Relaxed structures from a DFT study of the reaction Si2H6(g) → Si2H5* + H* (dissociative adsorption; Si2H5 goes to the Ge atom and H to the Si atom) at two bonded surface atoms (bare Si and bare Ge) on otherwise H-covered Si(110)

They can include metastable forms and reference structures, such as a clean host or a free molecule. Learned potentials proposed many of the starting structures, and made any amorphous part.

A slab (GeH28Si61), relaxed in r2SCAN+rVV10 with the first 24 atoms held:
90
Lattice="11.5311 0 0 0 10.8716 0 0 0 27.5" pbc="T T F"
H 0 0.499 6
H 3.844 0.499 6
H 7.687 0.499 6
H 1.922 3.578 6
H 5.766 3.578 6
H 9.609 3.578 6
H 0 5.934 6
H 3.844 5.934 6
H 7.687 5.934 6
H 1.922 9.014 6
H 5.766 9.014 6
H 9.609 9.014 6
Si 0 1.359 7.217
Si 3.844 1.359 7.217
Si 7.687 1.359 7.217
Si 1.922 2.718 7.217
Si 5.766 2.718 7.217
Si 9.609 2.718 7.217
Si 0 6.795 7.217
Si 3.844 6.795 7.217
Si 7.687 6.795 7.217
Si 1.922 8.154 7.217
Si 5.766 8.154 7.217
Si 9.609 8.154 7.217
Si 0 -0.001 9.13
Si 3.842 0.003 9.135
Si 1.922 4.074 9.131
Si 5.765 4.083 9.126
Si 9.612 4.079 9.128
Si 0.004 5.437 9.132
Si 3.84 5.436 9.129
Si 7.689 5.435 9.129
Si 1.922 9.515 9.129
Si 5.762 9.514 9.13
Si 9.609 9.513 9.129
Si 7.685 10.869 9.127
Si 0.004 1.357 11.049
Si 7.687 1.358 11.045
Si 5.756 2.706 11.035
Si 9.612 2.713 11.042
Si 3.838 6.801 11.043
Si 7.683 6.797 11.046
Si 9.611 8.15 11.046
Si 5.761 8.155 11.05
Si 3.839 1.344 11.071
Si 1.926 2.716 11.05
Si 0.005 6.798 11.051
Si 1.923 8.168 11.056
Si 5.75 4.104 12.945
Si 7.689 10.846 12.948
Si 0.009 0.006 12.975
Si 3.864 0.049 13.038
Si 1.917 4.053 12.983
Si 9.612 4.077 12.954
Si 0.007 5.431 12.966
Si 3.817 5.441 12.96
Si 7.694 5.432 12.965
Si 1.946 9.537 12.975
Si 5.748 9.514 12.969
Si 9.625 9.509 12.963
Si 5.607 2.447 14.597
Si 7.678 1.37 14.847
Si 0.009 1.387 14.876
Si 1.976 2.67 14.877
Si 9.605 2.714 14.861
Si 0.005 6.801 14.873
Si 3.836 6.809 14.871
Si 7.689 6.807 14.868
Si 5.764 8.144 14.881
Si 9.614 8.144 14.873
Si 1.918 8.157 14.877
Ge 3.777 1.08 15.263
H 5.713 3.7 15.939
H 7.617 0.516 16.073
H 11.512 0.505 16.085
H 1.899 3.582 16.066
H 9.589 3.591 16.072
H 0.006 5.936 16.092
H 3.825 5.923 16.078
H 7.702 5.927 16.081
H 1.912 9.008 16.106
H 5.775 9.004 16.103
H 9.603 9.016 16.089
H 7.516 3.522 17.514
Si 6.046 3.697 17.453
H 5.677 5.074 17.863
H 5.388 0.695 18.315
H 3.415 2.155 18.372
Si 4.87 2.046 18.617
H 5.147 2.37 20.045

A slab (GeH28Si61), relaxed in r2SCAN+rVV10 with the first 24 atoms held:
90
Lattice="11.5311 0 0 0 10.8716 0 0 0 27.5" pbc="T T F"
H 0 0.499 6
H 3.844 0.499 6
H 7.687 0.499 6
H 1.922 3.578 6
H 5.766 3.578 6
H 9.609 3.578 6
H 0 5.934 6
H 3.844 5.934 6
H 7.687 5.934 6
H 1.922 9.014 6
H 5.766 9.014 6
H 9.609 9.014 6
Si 0 1.359 7.217
Si 3.844 1.359 7.217
Si 7.687 1.359 7.217
Si 1.922 2.718 7.217
Si 5.766 2.718 7.217
Si 9.609 2.718 7.217
Si 0 6.795 7.217
Si 3.844 6.795 7.217
Si 7.687 6.795 7.217
Si 1.922 8.154 7.217
Si 5.766 8.154 7.217
Si 9.609 8.154 7.217
Si 3.842 0.004 9.139
Si 1.923 4.072 9.132
Si 5.765 4.083 9.126
Si 9.612 4.081 9.126
Si 0.007 5.437 9.132
Si 3.839 5.436 9.128
Si 7.689 5.436 9.13
Si 1.923 9.515 9.13
Si 5.76 9.514 9.13
Si 9.609 9.513 9.13
Si 0 10.87 9.13
Si 7.685 10.867 9.124
Si 0.004 1.357 11.049
Si 7.686 1.356 11.04
Si 5.756 2.706 11.036
Si 9.611 2.712 11.035
Si 3.836 6.8 11.041
Si 7.681 6.797 11.048
Si 9.613 8.145 11.044
Si 3.841 1.344 11.078
Si 1.926 2.715 11.052
Si 0.01 6.798 11.053
Si 1.926 8.175 11.061
Si 5.758 8.155 11.05
Si 9.609 4.077 12.946
Si 7.693 10.833 12.933
Si 0.007 0.01 12.977
Si 1.915 4.05 12.985
Si 5.747 4.1 12.953
Si 0.006 5.428 12.966
Si 3.814 5.439 12.956
Si 7.691 5.43 12.964
Si 5.747 9.512 12.971
Si 9.63 9.503 12.96
Si 1.951 9.55 12.981
Si 3.875 0.066 13.058
Si 5.611 2.437 14.599
Si 7.675 1.35 14.827
Si 9.591 2.707 14.845
Si 0.004 1.392 14.881
Si 1.973 2.675 14.887
Si 0.003 6.8 14.872
Si 3.827 6.81 14.862
Si 7.687 6.802 14.868
Si 5.761 8.138 14.882
Si 9.612 8.141 14.873
Si 1.913 8.162 14.875
Ge 3.781 1.094 15.31
H 7.62 0.49 16.049
H 9.551 3.597 16.046
H 5.998 3.701 15.993
H 11.499 0.509 16.089
H 1.879 3.594 16.069
H 0.007 5.936 16.093
H 3.797 5.921 16.064
H 7.704 5.924 16.085
H 1.909 9.005 16.109
H 5.772 8.996 16.106
H 9.602 9.014 16.088
Si 5.889 3.865 17.522
H 5.43 5.259 17.727
H 4.837 2.906 17.934
H 8.497 2.143 18.188
H 8.896 4.548 18.304
Si 7.936 3.455 18.582
H 7.624 3.437 20.036
